Relaxed structures: GaAs0.625Sb0.375/In0.375Ga0.625As on In0.375Al0.625As(001)

Each layer is strained to the substrate's lattice, and an alloy is one quasirandom cell.

Bulk In0.375Ga0.625As, strained in its (001) plane (In0.375Ga0.625As), relaxed in r2SCAN+rVV10:
{"group": "Pm", "cell": {"a": 8.235, "b": 8.235, "c": 11.619, "beta": 90.0}, "sites": [["As", "1a", 0.249, 0, 0.4376], ["As", "1a", 0.2631, 0, 0.9328], ["As", "1a", 0.7382, 0, 0.9284], ["As", "1a", 0.7493, 0, 0.4217], ["As", "1b", 0.25, 0.5, 0.9421], ["As", "1b", 0.2628, 0.5, 0.4481], ["As", "1b", 0.7368, 0.5, 0.4321], ["As", "1b", 0.7499, 0.5, 0.9376], ["As", "2c", 0.5023, 0.2624, 0.6948], ["As", "2c", 0.5106, 0.25, 0.1756], ["As", "2c", 0.9886, 0.263, 0.1854], ["As", "2c", 0.999, 0.25, 0.7046], ["Ga", "1a", 0.5049, 0, 0.0569], ["Ga", "1b", 0.5041, 0.5, 0.058], ["Ga", "1b", 0.505, 0.5, 0.5673], ["Ga", "1b", 0.9954, 0.5, 0.0591], ["Ga", "2c", 0.2547, 0.2542, 0.8175], ["Ga", "2c", 0.7449, 0.2543, 0.3069], ["Ga", "2c", 0.7465, 0.2541, 0.8168], ["In", "1a", 0.505, 0, 0.5663], ["In", "1a", 0.9937, 0, 0.5668], ["In", "1a", 0.9969, 0, 0.0585], ["In", "1b", 0.9948, 0.5, 0.5672], ["In", "2c", 0.254, 0.2549, 0.3081]]}

A superlattice of the two layers (41 As, 39 Ga, 9 In and 7 Sb atoms), relaxed in r2SCAN:
96
Lattice="8.235 0 0 0 8.235 0 0 0 34.8873" pbc="T T T"
Ga 0 8.217 0.739
Ga 0 4.128 0.778
Ga 4.117 4.16 0.843
Ga 4.117 8.189 0.783
As 2.04 8.216 2.141
As 6.195 8.216 2.141
As 2.035 4.128 2.203
As 6.199 4.128 2.203
Ga 2.05 2.028 3.562
Ga 6.185 2.028 3.562
Ga 1.976 6.198 3.552
Ga 6.259 6.198 3.552
As 0 2.023 4.966
As 4.117 2.005 4.965
As 0 6.217 5
Sb 4.118 6.2 5.049
Ga 0 4.112 6.29
Ga 4.118 3.976 6.404
Ga 0 0.015 6.454
Ga 4.118 0.112 6.562
As 2.024 0.049 7.917
As 6.212 0.049 7.917
Sb 2.022 4.082 7.924
Sb 6.213 4.082 7.924
Ga 2.056 6.286 9.347
Ga 6.179 6.286 9.347
Ga 1.947 1.962 9.464
Ga 6.288 1.962 9.464
Sb 4.118 2.008 10.939
Sb 0 6.211 10.949
Sb 4.118 6.226 10.948
As 0 2.01 10.954
Ga 0 4.002 12.402
Ga 0 0.103 12.486
Ga 4.118 4.105 12.476
Ga 4.117 0.011 12.596
As 2.041 4.067 13.834
As 6.194 4.067 13.834
As 2.022 0.043 13.921
As 6.213 0.043 13.921
Ga 1.959 6.146 15.18
Ga 6.276 6.146 15.18
Ga 2.068 2.083 15.35
Ga 6.167 2.083 15.35
As 0 6.09 16.631
Sb 4.117 6.169 16.65
As 0 2.151 16.72
As 4.117 2.06 16.787
Ga 0 4.157 18.141
Ga 4.117 0.032 18.212
Ga 4.117 4.078 18.205
In 0 8.204 18.186
As 2.047 4.193 19.558
As 6.187 4.193 19.558
As 2.16 8.152 19.678
As 6.074 8.152 19.678
In 2.08 2.093 21.126
In 6.155 2.093 21.126
Ga 2.097 6.133 21.086
Ga 6.138 6.133 21.086
As 0 6.169 22.432
As 4.117 6.067 22.555
As 0 2.05 22.654
As 4.117 2.165 22.739
In 0 4.168 24.137
Ga 4.117 4.158 24.136
In 0 8.171 24.143
In 4.117 8.193 24.134
As 2.165 4.14 25.631
As 6.07 4.14 25.631
As 2.063 8.227 25.747
As 6.172 8.227 25.747
Ga 2.096 2.101 27.067
Ga 6.139 2.101 27.067
Ga 2.097 6.148 27.061
Ga 6.138 6.148 27.061
As 0 2.176 28.41
As 0 6.075 28.362
As 4.117 2.062 28.532
As 4.117 6.175 28.479
Ga 0 4.16 29.874
Ga 4.117 4.156 29.893
In 0 8.214 29.862
Ga 4.117 8.196 29.902
As 2.058 4.211 31.271
As 6.177 4.211 31.271
As 2.147 8.14 31.358
As 6.088 8.14 31.358
In 2.092 2.083 32.796
In 6.143 2.083 32.796
Ga 2.072 6.149 32.802
Ga 6.163 6.149 32.802
As 4.117 6.145 34.233
As 0 6.163 34.202
As 0 2.066 34.334
As 4.117 2.08 34.423
